Relaxed structures: P4/nmm PbBrF(001) on Fd-3m ZnGa2O4(100)

2 cells of PbBrF(001) on 1 of ZnGa2O4(100), with [1-10] along [011]; the film is strained by −0.3% and −0.3% in the plane and +0.8% along its normal. The learned potential PET-MAD placed the film on the substrate, for up to three pairs of terminations. DFT then relaxed up to 6 Å on each side of the interface, with the rest of the substrate held and the rest of the film rigid, and the same atoms of each slab alone.

The interface (12 Br, 12 F, 18 Ga, 36 O, 12 Pb and 9 Zn atoms), relaxed in r2SCAN+rVV10:
99
Lattice="5.8848 0 0 0 5.8848 0 0 0 56" pbc="T T F"
O 1.332 3.342 7.457
O 4.409 5.254 7.845
Ga 5.814 4.226 7.929
Zn 2.412 2.984 8.925
Ga 4.343 5.882 9.646
O 5.83 1.241 9.774
O 2.846 1.336 9.863
O 0.041 4.487 9.861
O 2.821 4.586 10
Ga 1.335 0.024 10.091
Zn 5.871 2.815 10.927
O 4.246 0.009 11.806
O 1.597 0.03 11.969
Ga 2.969 1.47 11.958
O 1.618 2.926 12.043
O 4.271 2.94 12.042
Ga 2.954 4.426 11.959
Zn 5.804 0 13.003
O 2.942 1.605 13.938
O 2.942 4.279 13.938
Ga 1.471 2.942 14.033
Ga 4.414 2.942 14.033
O 0 1.605 14.128
O 0 4.279 14.128
Zn 2.942 0 15.073
O 1.337 2.942 16.018
O 4.548 2.942 16.018
Ga 0 1.471 16.113
Ga 0 4.414 16.113
O 1.337 0 16.208
O 4.548 0 16.208
Zn 2.942 2.942 17.154
O 0 1.337 18.099
O 0 4.548 18.099
Ga 1.471 0 18.194
Ga 4.414 0 18.194
O 2.942 1.337 18.289
O 2.942 4.548 18.289
Zn 0 2.942 19.234
O 1.605 0 20.18
O 4.279 0 20.18
Ga 2.942 1.471 20.274
Ga 2.942 4.414 20.274
O 1.605 2.942 20.369
O 4.279 2.942 20.369
Zn 0.002 5.815 21.313
O 2.954 1.62 22.257
Ga 4.42 2.963 22.34
O 2.946 4.271 22.263
O 5.873 1.601 22.354
Ga 1.467 2.954 22.36
O 0 4.243 22.494
Zn 3.049 5.882 23.369
Ga 5.849 1.348 24.239
O 1.303 2.828 24.341
O 4.546 2.856 24.397
O 1.381 0.019 24.451
O 4.634 5.839 24.477
Ga 5.828 4.345 24.625
Zn 2.917 2.538 25.422
Ga 1.694 5.755 26.316
O 0.471 4.447 26.451
O 2.84 1.163 26.692
Br 3.281 4.119 27.703
Br 5.877 1.391 27.84
Pb 0.176 4.224 29.03
Pb 3.105 1.309 29.128
F 1.627 2.799 30.534
F 4.593 2.807 30.521
F 1.631 5.68 30.532
F 4.588 5.673 30.53
Pb 0.169 1.287 31.977
Pb 3.112 4.247 32.005
Br 3.109 1.297 33.186
Br 0.166 4.24 33.186
Br 0.166 1.298 35.463
Br 3.108 4.241 35.463
Pb 3.108 1.298 36.669
Pb 0.166 4.241 36.669
F 1.636 2.769 38.13
F 4.58 2.769 38.13
F 1.638 5.712 38.13
F 4.579 5.711 38.13
Pb 0.167 1.303 39.589
Pb 3.11 4.245 39.589
Br 3.109 1.297 40.793
Br 0.166 4.24 40.793
Br 0.166 1.298 43.07
Br 3.108 4.241 43.07
Pb 3.108 1.301 44.276
Pb 0.166 4.243 44.276
F 1.639 2.771 45.741
F 4.585 2.77 45.744
F 1.642 5.712 45.744
F 4.581 5.713 45.741
Pb 0.163 1.31 47.211
Pb 3.105 4.252 47.211
Br 3.116 1.297 48.492
Br 0.174 4.239 48.492

The strained slab of P4/nmm PbBrF(001) alone (12 Br, 12 F and 12 Pb atoms), relaxed in r2SCAN+rVV10:
36
Lattice="5.8848 0 0 0 5.8848 0 0 0 34.56" pbc="T T F"
Br 0.162 1.3 6.956
Br 3.103 4.242 6.958
Pb 3.099 1.304 8.227
Pb 0.156 4.247 8.227
F 1.631 2.77 9.678
F 4.573 2.772 9.674
F 1.63 5.715 9.675
F 4.574 5.713 9.678
Pb 0.159 1.302 11.131
Pb 3.102 4.245 11.131
Br 3.102 1.301 12.342
Br 0.159 4.243 12.342
Br 0.159 1.302 14.619
Br 3.102 4.244 14.619
Pb 3.101 1.302 15.825
Pb 0.159 4.244 15.825
F 1.63 2.773 17.286
F 4.574 2.773 17.286
F 1.631 5.715 17.286
F 4.572 5.715 17.286
Pb 0.161 1.306 18.745
Pb 3.103 4.249 18.745
Br 3.102 1.301 19.949
Br 0.159 4.243 19.949
Br 0.159 1.302 22.226
Br 3.102 4.244 22.226
Pb 3.101 1.305 23.432
Pb 0.159 4.247 23.432
F 1.632 2.774 24.897
F 4.578 2.773 24.899
F 1.635 5.716 24.899
F 4.574 5.717 24.897
Pb 0.156 1.313 26.366
Pb 3.098 4.256 26.366
Br 3.11 1.301 27.648
Br 0.167 4.243 27.648

The interface (12 Br, 12 F, 18 Ga, 36 O, 12 Pb and 9 Zn atoms), relaxed in r2SCAN+rVV10:
99
Lattice="5.8848 0 0 0 5.8848 0 0 0 56" pbc="T T F"
O 1.43 2.676 7.539
O 4.224 3.878 7.559
Ga 5.842 3.439 7.902
Zn 2.922 2.997 8.595
O 0.058 4.543 9.648
O 5.827 1.24 9.697
O 2.95 1.308 9.821
Ga 4.431 5.833 9.845
Ga 1.42 0.058 9.899
O 2.896 4.616 9.903
Zn 0.006 2.873 10.826
O 1.605 0.027 11.833
O 4.273 5.873 11.805
Ga 2.963 1.48 11.858
Ga 2.927 4.418 11.876
O 1.61 2.937 11.955
O 4.279 2.945 11.952
Zn 5.872 0.001 12.941
O 2.942 1.605 13.853
Ga 1.471 2.942 13.948
Ga 4.414 2.942 13.948
O 2.942 4.279 13.853
O 0 1.605 14.043
O 0 4.279 14.043
Zn 2.942 0 14.988
O 1.337 2.942 15.933
O 4.548 2.942 15.933
Ga 0 1.471 16.028
Ga 0 4.414 16.028
O 1.337 0 16.123
O 4.548 0 16.123
Zn 2.942 2.942 17.069
O 0 1.337 18.014
O 0 4.548 18.014
Ga 1.471 0 18.109
Ga 4.414 0 18.109
O 2.942 1.337 18.204
O 2.942 4.548 18.204
Zn 0 2.942 19.149
O 1.605 0 20.094
O 4.279 0 20.094
Ga 2.942 1.471 20.189
Ga 2.942 4.414 20.189
O 1.605 2.942 20.284
O 4.279 2.942 20.284
Zn 0.002 0.07 21.227
O 2.946 1.614 22.178
O 2.954 4.265 22.172
Ga 1.467 2.931 22.274
Ga 4.42 2.922 22.255
O 5.873 4.284 22.269
O 0 1.642 22.409
Zn 3.049 0.003 23.284
Ga 5.849 4.537 24.154
O 4.546 3.029 24.312
O 1.304 3.057 24.256
O 4.634 0.047 24.392
O 1.382 5.866 24.367
Ga 5.828 1.54 24.54
Zn 2.917 3.348 25.338
Ga 1.695 0.131 26.231
O 0.472 1.439 26.366
O 2.84 4.723 26.609
Br 3.281 1.766 27.62
Br 5.877 4.494 27.756
Pb 0.177 1.662 28.947
Pb 3.106 4.577 29.045
F 1.631 0.205 30.447
F 4.59 0.213 30.444
F 1.629 3.086 30.45
F 4.593 3.078 30.436
Pb 3.113 1.638 31.921
Pb 0.169 4.598 31.892
Br 0.167 1.645 33.102
Br 3.11 4.587 33.102
Br 3.109 1.646 35.379
Br 0.167 4.588 35.379
Pb 0.167 1.646 36.585
Pb 3.109 4.588 36.585
F 1.637 0.174 38.047
F 4.581 0.174 38.047
F 1.639 3.117 38.047
F 4.58 3.117 38.047
Pb 3.111 1.65 39.505
Pb 0.168 4.593 39.505
Br 0.167 1.645 40.709
Br 3.11 4.587 40.709
Br 3.109 1.646 42.986
Br 0.167 4.588 42.986
Pb 0.167 1.649 44.192
Pb 3.109 4.591 44.192
F 1.64 0.176 45.658
F 4.585 0.175 45.66
F 1.643 3.117 45.66
F 4.582 3.118 45.658
Pb 3.106 1.657 47.127
Pb 0.164 4.599 47.127
Br 0.175 1.645 48.408
Br 3.117 4.587 48.408
